AgZn2AlSe2S2 (Fmm2)

AgZn2AlSe2S2 was built from AgZn2AlSe4 (I-42m; itself a constructed crystal) by replacing 50% of the Se by S in an ordered pattern.

How was it computed?
Our DFT code relaxed the cell in r2SCAN, with our DFT code's soft PAW datasets, plane waves to 500 eV, Gaussian smearing of 0.02 eV. That geometry also served for G0W0@r2SCAN (VASP). A copy was also relaxed with PBEsol (our DFT code).

Computing times, on virtual CPUs of a shared AMD EPYC server
Method | k-points | One run
r2SCAN (our DFT code) | 6×6×6 | 96 s on 1 CPU
PBEsol (our DFT code) | 6×6×6 | 48 s on 1 CPU
r2SCAN+D3(BJ) (our DFT code) | 6×6×6 | 42 s on 1 CPU
MGGAC (VASP) | 6×6×6 | not given
HSE06 (VASP) | 3×3×3 | not given
DD-RSH-CAM (VASP) | 3×3×3 | not given
G0W0@r2SCAN (VASP) | 3×3×3 | not given
evGW0@PBEsol (VASP) | 3×3×3 | not given
One run is the wall time to compute the 8-atom cell from scratch, at fixed geometry with those k-points, plus any analysis of its bands, orbitals and charges, which differs between methods. One run of DD-RSH-CAM (VASP) leaves out the run for its permittivity.

The G0W0@r2SCAN gap is rough, as its basis and k-mesh aren't fully converged. The formation energy's elemental references include the S8 molecule.

What does the calculation predict?
Band gap (eV): r2SCAN gives 1.98, G0W0@r2SCAN gives 2.79, PBEsol gives 1.40
Formation energy (eV/atom): r2SCAN gives −0.861, PBEsol gives −0.694
Volume per atom (Å³): r2SCAN gives 21.96, PBEsol gives 21.51
Mean static permittivity: r2SCAN gives 8.8, PBEsol gives 9.6
Bulk modulus (GPa): PBEsol gives 70
Harmonic-mean electron mass (m_e): r2SCAN gives 0.183, PBEsol gives 0.146

The self-consistent evGW0@PBEsol in the program VASP gives a band gap of 2.71 eV.

What is known of its stability?
At 0 K, r2SCAN finds no imaginary vibration at the zone centre. Its r2SCAN energy of mixing from AgZn2AlSe4 and AgZn2AlS4 in the I-42m structure is +8 meV/atom.

Where are the atoms?
Orthorhombic, Fmm2 (No. 42), with a = 7.988 Å, b = 8.054 Å, c = 10.920 Å
Al 4a (0, 0, 0.4960)
Zn 8b (1/4, 1/4, 0.2572)
S 8c (0, 0.226, 0.3723)
Se 8d (0.264, 0, 0.1296)
Ag 4a (0, 0, 0.9858)

Al has 2 S at 2.27 and 2 Se at 2.38 Å; Zn has 2 S at 2.37 and 2 Se at 2.45 Å; Ag has 2 S at 2.53 and 2 Se at 2.63 Å.